Relaxed structures from a DFT study of MoH2(cyclo[CCHCHCHCH])Cp adsorbed on Si-terminated tetragonal MoSi2(112)

They can include metastable forms and reference structures, such as a clean host or a free molecule. Learned potentials proposed many of the starting structures, and made any amorphous part.

A slab (C10H11Mo33Si80), relaxed in rev-vdW-DF2 with the first 64 atoms held:
134
Lattice="12.8556 0 0 -0.0108 12.8556 0 0 0 27.5" pbc="T T F"
Si 0.033 0.033 6
Si 6.461 0.033 6
Si 3.244 3.247 6
Si 9.672 3.247 6
Si 0.028 6.461 6
Si 6.456 6.461 6
Si 3.239 9.675 6
Si 9.667 9.675 6
Si 4.03 0.817 6.673
Si 10.458 0.817 6.673
Si 0.814 4.031 6.673
Si 7.242 4.031 6.673
Si 4.025 7.245 6.673
Si 10.453 7.245 6.673
Si 0.808 10.459 6.673
Si 7.236 10.459 6.673
Mo 1.63 1.631 7.321
Mo 8.058 1.631 7.321
Mo 4.841 4.845 7.321
Mo 11.269 4.845 7.321
Mo 1.624 8.059 7.321
Mo 8.052 8.059 7.321
Mo 4.836 11.273 7.321
Mo 11.263 11.273 7.321
Si 5.657 2.445 7.968
Si 12.085 2.445 7.968
Si 2.44 5.659 7.968
Si 8.868 5.659 7.968
Si 5.652 8.873 7.968
Si 12.079 8.873 7.968
Si 2.435 12.087 7.968
Si 8.863 12.087 7.968
Si 0.015 0.015 8.641
Si 6.443 0.015 8.641
Si 3.226 3.229 8.641
Si 9.654 3.229 8.641
Si 0.01 6.443 8.641
Si 6.438 6.443 8.641
Si 3.221 9.657 8.641
Si 9.649 9.657 8.641
Mo 4.042 0.829 9.289
Mo 10.47 0.829 9.289
Mo 0.826 4.043 9.289
Mo 7.253 4.043 9.289
Mo 4.037 7.257 9.289
Mo 10.465 7.257 9.289
Mo 0.82 10.471 9.289
Mo 7.248 10.471 9.289
Si 1.642 1.643 9.937
Si 8.069 1.643 9.937
Si 4.853 4.857 9.937
Si 11.281 4.857 9.937
Si 1.636 8.071 9.937
Si 8.064 8.071 9.937
Si 4.847 11.285 9.937
Si 11.275 11.285 9.937
Si 5.639 2.427 10.609
Si 12.066 2.427 10.609
Si 2.422 5.641 10.609
Si 8.85 5.641 10.609
Si 5.633 8.855 10.609
Si 12.061 8.855 10.609
Si 2.417 12.069 10.609
Si 8.845 12.069 10.609
Mo 9.659 9.668 11.24
Mo 0.026 0.024 11.256
Mo 6.45 0.018 11.257
Mo 3.234 3.237 11.257
Mo 9.668 3.229 11.251
Mo 0.015 6.446 11.265
Mo 6.445 6.456 11.294
Mo 3.228 9.665 11.254
Si 4.024 0.81 11.844
Si 10.453 0.816 11.849
Si 0.802 4.021 11.84
Si 7.238 4.037 11.852
Si 4.01 7.271 11.856
Si 10.454 7.252 11.859
Si 0.801 10.461 11.852
Si 7.242 10.457 11.876
Si 8.078 8.074 12.606
Si 1.639 1.622 12.735
Si 8.083 1.623 12.728
Si 4.828 4.806 12.683
Si 1.648 8.053 12.738
Si 11.281 11.26 12.714
Si 11.278 4.857 12.757
Si 4.855 11.256 12.752
Mo 5.61 2.411 13.164
Mo 12.037 2.398 13.177
Mo 2.39 5.606 13.159
Mo 8.835 5.631 13.168
Mo 5.64 8.83 13.219
Mo 12.046 8.831 13.166
Mo 2.4 12.037 13.174
Mo 8.818 12.05 13.175
Si 6.472 0.022 13.831
Si 3.247 3.206 13.861
Si 9.729 3.227 13.854
Si 0.056 6.445 13.855
Si 6.504 6.373 13.904
Si 3.29 9.623 13.861
Si 9.691 9.652 13.881
Si 0.061 12.836 13.857
Si 10.568 0.545 14.325
Si 4.063 0.668 14.319
Si 7.39 3.733 14.311
Si 0.842 3.885 14.307
Si 4.135 6.936 14.307
Si 0.907 10.208 14.331
Si 10.557 7.031 14.455
Si 7.234 10.407 14.525
H 6.346 8.328 14.963
Mo 8.181 8.064 15.122
H 9.334 9.334 15.559
C 10.088 7.182 16.236
H 4.792 11.386 16.337
H 8.551 5.541 16.453
C 6.94 10.719 16.533
C 5.495 10.617 16.661
H 7.458 11.665 16.726
C 9.073 6.392 16.893
H 11.458 8.754 17.082
C 5.164 9.364 17.136
C 7.474 9.448 17.094
C 10.691 8.002 17.268
H 4.156 8.97 17.254
C 6.367 8.648 17.411
H 8.46 9.346 17.548
H 6.424 7.651 17.843
C 9.104 6.707 18.264
C 10.108 7.687 18.489
H 8.473 6.258 19.03
H 10.35 8.139 19.45

A slab (C10H11Mo33Si80), relaxed in rev-vdW-DF2 with the first 64 atoms held:
134
Lattice="12.8556 0 0 -0.0108 12.8556 0 0 0 27.5" pbc="T T F"
Si 0.033 0.033 6
Si 6.461 0.033 6
Si 3.244 3.247 6
Si 9.672 3.247 6
Si 0.028 6.461 6
Si 6.456 6.461 6
Si 3.239 9.675 6
Si 9.667 9.675 6
Si 4.03 0.817 6.673
Si 10.458 0.817 6.673
Si 0.814 4.031 6.673
Si 7.242 4.031 6.673
Si 4.025 7.245 6.673
Si 10.453 7.245 6.673
Si 0.808 10.459 6.673
Si 7.236 10.459 6.673
Mo 1.63 1.631 7.321
Mo 8.058 1.631 7.321
Mo 4.841 4.845 7.321
Mo 11.269 4.845 7.321
Mo 1.624 8.059 7.321
Mo 8.052 8.059 7.321
Mo 4.836 11.273 7.321
Mo 11.263 11.273 7.321
Si 5.657 2.445 7.968
Si 12.085 2.445 7.968
Si 2.44 5.659 7.968
Si 8.868 5.659 7.968
Si 5.652 8.873 7.968
Si 12.079 8.873 7.968
Si 2.435 12.087 7.968
Si 8.863 12.087 7.968
Si 0.015 0.015 8.641
Si 6.443 0.015 8.641
Si 3.226 3.229 8.641
Si 9.654 3.229 8.641
Si 0.01 6.443 8.641
Si 6.438 6.443 8.641
Si 3.221 9.657 8.641
Si 9.649 9.657 8.641
Mo 4.042 0.829 9.289
Mo 10.47 0.829 9.289
Mo 0.826 4.043 9.289
Mo 7.253 4.043 9.289
Mo 4.037 7.257 9.289
Mo 10.465 7.257 9.289
Mo 0.82 10.471 9.289
Mo 7.248 10.471 9.289
Si 1.642 1.643 9.937
Si 8.069 1.643 9.937
Si 4.853 4.857 9.937
Si 11.281 4.857 9.937
Si 1.636 8.071 9.937
Si 8.064 8.071 9.937
Si 4.847 11.285 9.937
Si 11.275 11.285 9.937
Si 5.639 2.427 10.609
Si 12.066 2.427 10.609
Si 2.422 5.641 10.609
Si 8.85 5.641 10.609
Si 5.633 8.855 10.609
Si 12.061 8.855 10.609
Si 2.417 12.069 10.609
Si 8.845 12.069 10.609
Mo 0.03 0.021 11.248
Mo 9.664 3.237 11.247
Mo 6.448 0.023 11.259
Mo 3.232 3.227 11.278
Mo 0.003 6.445 11.302
Mo 6.449 6.452 11.251
Mo 3.224 9.664 11.268
Mo 9.66 9.659 11.277
Si 4.029 0.815 11.847
Si 10.456 0.805 11.844
Si 7.229 4.02 11.843
Si 7.233 10.461 11.846
Si 0.815 4.027 11.858
Si 4.035 7.248 11.85
Si 10.454 7.242 11.891
Si 0.783 10.473 11.866
Si 1.63 1.623 12.723
Si 8.068 1.627 12.735
Si 4.871 4.834 12.737
Si 11.244 4.812 12.657
Si 1.684 8.106 12.694
Si 8.051 8.053 12.701
Si 4.845 11.277 12.73
Si 11.282 11.265 12.796
Mo 2.436 5.618 13.133
Mo 5.616 2.403 13.184
Mo 12.057 2.42 13.16
Mo 8.812 5.607 13.157
Mo 5.619 8.828 13.186
Mo 12.034 8.835 13.232
Mo 2.4 12.062 13.166
Mo 8.825 12.053 13.173
Si 0.06 0 13.836
Si 9.697 3.215 13.834
Si 6.456 0.005 13.86
Si 3.213 3.239 13.882
Si 6.497 6.427 13.85
Si 0.255 6.556 13.857
Si 9.666 9.643 13.881
Si 3.276 9.671 13.873
Si 4.018 0.709 14.321
Si 10.508 0.703 14.312
Si 7.315 3.864 14.319
Si 4.136 6.995 14.333
Si 7.231 10.372 14.321
Si 0.795 3.966 14.428
Si 10.305 7.149 14.435
Si 0.946 10.248 14.465
H 12.269 8.66 15.043
H 10.907 4.254 16.145
C 0.23 4.8 16.061
Mo 12.17 7.012 16.07
H 10.443 7.451 16.176
C 0.728 10.226 16.398
H 12.068 11.942 16.36
C 11.752 4.773 16.595
C 12.283 10.919 16.666
H 2.073 5.846 16.818
H 1.618 10.742 16.802
C 1.017 5.612 16.948
C 0.534 8.847 17.011
C 11.405 10.073 17.251
H 1.4 8.37 17.471
C 12.059 8.8 17.549
H 10.37 10.305 17.506
C 11.724 5.523 17.807
C 0.18 6.031 18.02
H 10.859 5.676 18.448
H 11.776 8.266 18.458
H 0.489 6.659 18.852

A slab (C10H11Mo33Si80), relaxed in rev-vdW-DF2 with the first 64 atoms held:
134
Lattice="12.8556 0 0 -0.0108 12.8556 0 0 0 27.5" pbc="T T F"
Si 0.033 0.033 6
Si 6.461 0.033 6
Si 3.244 3.247 6
Si 9.672 3.247 6
Si 0.028 6.461 6
Si 6.456 6.461 6
Si 3.239 9.675 6
Si 9.667 9.675 6
Si 4.03 0.817 6.673
Si 10.458 0.817 6.673
Si 0.814 4.031 6.673
Si 7.242 4.031 6.673
Si 4.025 7.245 6.673
Si 10.453 7.245 6.673
Si 0.808 10.459 6.673
Si 7.236 10.459 6.673
Mo 1.63 1.631 7.321
Mo 8.058 1.631 7.321
Mo 4.841 4.845 7.321
Mo 11.269 4.845 7.321
Mo 1.624 8.059 7.321
Mo 8.052 8.059 7.321
Mo 4.836 11.273 7.321
Mo 11.263 11.273 7.321
Si 5.657 2.445 7.968
Si 12.085 2.445 7.968
Si 2.44 5.659 7.968
Si 8.868 5.659 7.968
Si 5.652 8.873 7.968
Si 12.079 8.873 7.968
Si 2.435 12.087 7.968
Si 8.863 12.087 7.968
Si 0.015 0.015 8.641
Si 6.443 0.015 8.641
Si 3.226 3.229 8.641
Si 9.654 3.229 8.641
Si 0.01 6.443 8.641
Si 6.438 6.443 8.641
Si 3.221 9.657 8.641
Si 9.649 9.657 8.641
Mo 4.042 0.829 9.289
Mo 10.47 0.829 9.289
Mo 0.826 4.043 9.289
Mo 7.253 4.043 9.289
Mo 4.037 7.257 9.289
Mo 10.465 7.257 9.289
Mo 0.82 10.471 9.289
Mo 7.248 10.471 9.289
Si 1.642 1.643 9.937
Si 8.069 1.643 9.937
Si 4.853 4.857 9.937
Si 11.281 4.857 9.937
Si 1.636 8.071 9.937
Si 8.064 8.071 9.937
Si 4.847 11.285 9.937
Si 11.275 11.285 9.937
Si 5.639 2.427 10.609
Si 12.066 2.427 10.609
Si 2.422 5.641 10.609
Si 8.85 5.641 10.609
Si 5.633 8.855 10.609
Si 12.061 8.855 10.609
Si 2.417 12.069 10.609
Si 8.845 12.069 10.609
Mo 0.024 6.448 11.25
Mo 9.661 9.658 11.234
Mo 0.008 0.02 11.284
Mo 6.465 0.026 11.273
Mo 3.226 3.239 11.254
Mo 9.66 3.231 11.261
Mo 6.447 6.449 11.25
Mo 3.232 9.67 11.256
Si 10.462 0.8 11.849
Si 0.811 4.035 11.849
Si 4.022 7.242 11.845
Si 10.46 7.238 11.842
Si 0.794 10.453 11.847
Si 4.01 0.856 11.857
Si 7.233 4.041 11.88
Si 7.247 10.473 11.909
Si 8.056 1.64 12.581
Si 8.03 8.022 12.638
Si 11.29 4.838 12.712
Si 1.651 8.062 12.737
Si 4.823 11.229 12.66
Si 1.642 1.624 12.759
Si 4.865 4.854 12.776
Si 11.274 11.264 12.806
Mo 5.625 2.434 13.216
Mo 12.04 2.421 13.177
Mo 2.41 5.623 13.174
Mo 8.831 5.639 13.164
Mo 12.049 8.814 13.161
Mo 5.622 8.852 13.185
Mo 2.389 12.037 13.166
Mo 8.842 12.007 13.275
Si 9.69 9.54 13.742
Si 0.074 6.412 13.845
Si 6.482 6.465 13.839
Si 0.021 0.007 13.893
Si 6.514 0.006 13.857
Si 3.286 3.211 13.865
Si 9.656 3.247 13.882
Si 3.258 9.654 13.864
Si 4.151 0.505 14.303
Si 0.897 3.819 14.329
Si 10.586 6.97 14.32
Si 4.069 7.124 14.315
Si 0.83 10.316 14.323
Si 10.404 0.843 14.383
Si 7.338 3.943 14.516
Si 7.445 10.163 14.481
H 6.288 2.038 14.982
Mo 8.083 1.525 15.082
C 8.27 11.305 15.747
H 9.818 1.107 15.891
H 10.255 10.278 16.053
H 5.092 5.224 16.439
C 9.521 11.009 16.395
C 7.188 4.384 16.49
C 7.665 12.384 16.544
H 7.795 5.291 16.586
H 6.586 12.555 16.588
C 5.755 4.414 16.743
C 7.664 3.1 17.059
H 8.701 2.907 17.341
C 5.371 3.221 17.314
C 6.534 2.42 17.524
H 4.35 2.916 17.536
C 9.669 11.802 17.53
C 8.53 12.624 17.64
H 6.523 1.446 18.005
H 10.531 11.812 18.194
H 8.356 0.467 18.456

A slab (C10H11Mo33Si80), relaxed in rev-vdW-DF2 with the first 64 atoms held:
134
Lattice="12.8556 0 0 -0.0108 12.8556 0 0 0 27.5" pbc="T T F"
Si 0.033 0.033 6
Si 6.461 0.033 6
Si 3.244 3.247 6
Si 9.672 3.247 6
Si 0.028 6.461 6
Si 6.456 6.461 6
Si 3.239 9.675 6
Si 9.667 9.675 6
Si 4.03 0.817 6.673
Si 10.458 0.817 6.673
Si 0.814 4.031 6.673
Si 7.242 4.031 6.673
Si 4.025 7.245 6.673
Si 10.453 7.245 6.673
Si 0.808 10.459 6.673
Si 7.236 10.459 6.673
Mo 1.63 1.631 7.321
Mo 8.058 1.631 7.321
Mo 4.841 4.845 7.321
Mo 11.269 4.845 7.321
Mo 1.624 8.059 7.321
Mo 8.052 8.059 7.321
Mo 4.836 11.273 7.321
Mo 11.263 11.273 7.321
Si 5.657 2.445 7.968
Si 12.085 2.445 7.968
Si 2.44 5.659 7.968
Si 8.868 5.659 7.968
Si 5.652 8.873 7.968
Si 12.079 8.873 7.968
Si 2.435 12.087 7.968
Si 8.863 12.087 7.968
Si 0.015 0.015 8.641
Si 6.443 0.015 8.641
Si 3.226 3.229 8.641
Si 9.654 3.229 8.641
Si 0.01 6.443 8.641
Si 6.438 6.443 8.641
Si 3.221 9.657 8.641
Si 9.649 9.657 8.641
Mo 4.042 0.829 9.289
Mo 10.47 0.829 9.289
Mo 0.826 4.043 9.289
Mo 7.253 4.043 9.289
Mo 4.037 7.257 9.289
Mo 10.465 7.257 9.289
Mo 0.82 10.471 9.289
Mo 7.248 10.471 9.289
Si 1.642 1.643 9.937
Si 8.069 1.643 9.937
Si 4.853 4.857 9.937
Si 11.281 4.857 9.937
Si 1.636 8.071 9.937
Si 8.064 8.071 9.937
Si 4.847 11.285 9.937
Si 11.275 11.285 9.937
Si 5.639 2.427 10.609
Si 12.066 2.427 10.609
Si 2.422 5.641 10.609
Si 8.85 5.641 10.609
Si 5.633 8.855 10.609
Si 12.061 8.855 10.609
Si 2.417 12.069 10.609
Si 8.845 12.069 10.609
Mo 3.234 3.239 11.249
Mo 6.436 6.458 11.243
Mo 0.031 0.015 11.255
Mo 6.456 0.024 11.251
Mo 9.65 3.217 11.325
Mo 0.017 6.448 11.257
Mo 3.229 9.663 11.26
Mo 9.663 9.67 11.258
Si 4.023 0.809 11.844
Si 10.445 0.83 11.841
Si 4.015 7.251 11.84
Si 0.806 10.457 11.848
Si 7.227 10.464 11.843
Si 0.807 4.031 11.85
Si 7.251 4.024 11.889
Si 10.443 7.242 11.87
Si 1.661 1.632 12.727
Si 8.034 1.607 12.687
Si 4.84 4.842 12.691
Si 11.292 4.866 12.716
Si 1.631 8.043 12.726
Si 8.093 8.045 12.741
Si 4.861 11.274 12.744
Si 11.291 11.253 12.704
Mo 5.596 2.412 13.163
Mo 12.071 2.389 13.158
Mo 2.399 5.615 13.182
Mo 8.818 5.634 13.156
Mo 5.614 8.835 13.168
Mo 12.044 8.835 13.172
Mo 2.407 12.038 13.174
Mo 8.829 12.046 13.171
Si 6.499 0.011 13.849
Si 6.481 6.458 13.816
Si 3.268 3.213 13.852
Si 0.026 6.434 13.856
Si 3.271 9.632 13.855
Si 9.728 9.627 13.864
Si 0.106 12.845 13.851
Si 9.851 3.335 14.003
Si 10.657 0.507 14.259
Si 4.114 0.649 14.32
Si 0.893 3.83 14.334
Si 4.092 7.067 14.31
Si 0.903 10.221 14.322
Si 7.373 10.208 14.304
Si 7.075 4.039 14.406
Si 10.519 7.013 14.488
H 10.476 4.5 15.786
H 8.553 1.063 16.039
H 7.154 4.789 16.033
Mo 8.82 4.127 16.089
H 8.088 6.734 16.348
C 10.282 6.96 16.296
C 8.68 1.871 16.757
C 9.019 6.415 16.834
H 10.91 2.098 16.892
H 6.57 2.419 17.235
C 9.918 2.415 17.208
H 12.121 7.68 17.288
C 7.634 2.584 17.392
C 11.099 7.306 17.365
C 9.634 3.45 18.151
C 8.218 3.555 18.262
C 9.132 6.579 18.272
C 10.386 7.072 18.582
H 10.365 4.074 18.657
H 7.672 4.25 18.891
H 8.334 6.386 18.989
H 10.765 7.27 19.584

A slab (Mo32Si80), relaxed in rev-vdW-DF2 with the first 64 atoms held:
112
Lattice="12.8556 0 0 -0.0108 12.8556 0 0 0 22.5" pbc="T T F"
Si 0.033 0.033 6
Si 6.461 0.033 6
Si 3.244 3.247 6
Si 9.672 3.247 6
Si 0.028 6.461 6
Si 6.456 6.461 6
Si 3.239 9.675 6
Si 9.667 9.675 6
Si 4.03 0.817 6.673
Si 10.458 0.817 6.673
Si 0.814 4.031 6.673
Si 7.242 4.031 6.673
Si 4.025 7.245 6.673
Si 10.453 7.245 6.673
Si 0.808 10.459 6.673
Si 7.236 10.459 6.673
Mo 1.63 1.631 7.321
Mo 8.058 1.631 7.321
Mo 4.841 4.845 7.321
Mo 11.269 4.845 7.321
Mo 1.624 8.059 7.321
Mo 8.052 8.059 7.321
Mo 4.836 11.273 7.321
Mo 11.263 11.273 7.321
Si 5.657 2.445 7.968
Si 12.085 2.445 7.968
Si 2.44 5.659 7.968
Si 8.868 5.659 7.968
Si 5.652 8.873 7.968
Si 12.079 8.873 7.968
Si 2.435 12.087 7.968
Si 8.863 12.087 7.968
Si 0.015 0.015 8.641
Si 6.443 0.015 8.641
Si 3.226 3.229 8.641
Si 9.654 3.229 8.641
Si 0.01 6.443 8.641
Si 6.438 6.443 8.641
Si 3.221 9.657 8.641
Si 9.649 9.657 8.641
Mo 4.042 0.829 9.289
Mo 10.47 0.829 9.289
Mo 0.826 4.043 9.289
Mo 7.253 4.043 9.289
Mo 4.037 7.257 9.289
Mo 10.465 7.257 9.289
Mo 0.82 10.471 9.289
Mo 7.248 10.471 9.289
Si 1.642 1.643 9.937
Si 8.069 1.643 9.937
Si 4.853 4.857 9.937
Si 11.281 4.857 9.937
Si 1.636 8.071 9.937
Si 8.064 8.071 9.937
Si 4.847 11.285 9.937
Si 11.275 11.285 9.937
Si 5.639 2.427 10.609
Si 12.066 2.427 10.609
Si 2.422 5.641 10.609
Si 8.85 5.641 10.609
Si 5.633 8.855 10.609
Si 12.061 8.855 10.609
Si 2.417 12.069 10.609
Si 8.845 12.069 10.609
Mo 0.024 0.023 11.257
Mo 6.452 0.023 11.258
Mo 3.235 3.237 11.257
Mo 9.663 3.237 11.257
Mo 0.019 6.45 11.257
Mo 6.446 6.451 11.258
Mo 3.23 9.665 11.258
Mo 9.658 9.664 11.258
Si 4.024 0.817 11.849
Si 10.451 0.817 11.848
Si 0.807 4.031 11.849
Si 7.233 4.03 11.848
Si 4.018 7.245 11.848
Si 10.445 7.245 11.849
Si 0.8 10.459 11.849
Si 7.229 10.458 11.848
Si 1.641 1.623 12.733
Si 8.07 1.623 12.733
Si 4.853 4.837 12.734
Si 11.28 4.838 12.732
Si 1.636 8.051 12.732
Si 8.063 8.05 12.733
Si 4.847 11.265 12.733
Si 11.276 11.264 12.733
Mo 5.616 2.401 13.171
Mo 12.043 2.403 13.17
Mo 2.398 5.616 13.171
Mo 8.826 5.616 13.171
Mo 5.609 8.831 13.171
Mo 12.038 8.829 13.171
Mo 2.393 12.044 13.171
Mo 8.822 12.044 13.171
Si 3.265 3.204 13.854
Si 9.693 3.204 13.855
Si 0.05 6.416 13.854
Si 6.474 6.418 13.855
Si 3.259 9.632 13.854
Si 9.688 9.631 13.855
Si 0.042 12.847 13.855
Si 6.472 12.845 13.855
Si 4.109 0.618 14.327
Si 10.534 0.623 14.326
Si 0.89 3.835 14.328
Si 7.32 3.833 14.325
Si 10.533 7.043 14.326
Si 4.098 7.052 14.327
Si 0.886 10.261 14.328
Si 7.314 10.262 14.325
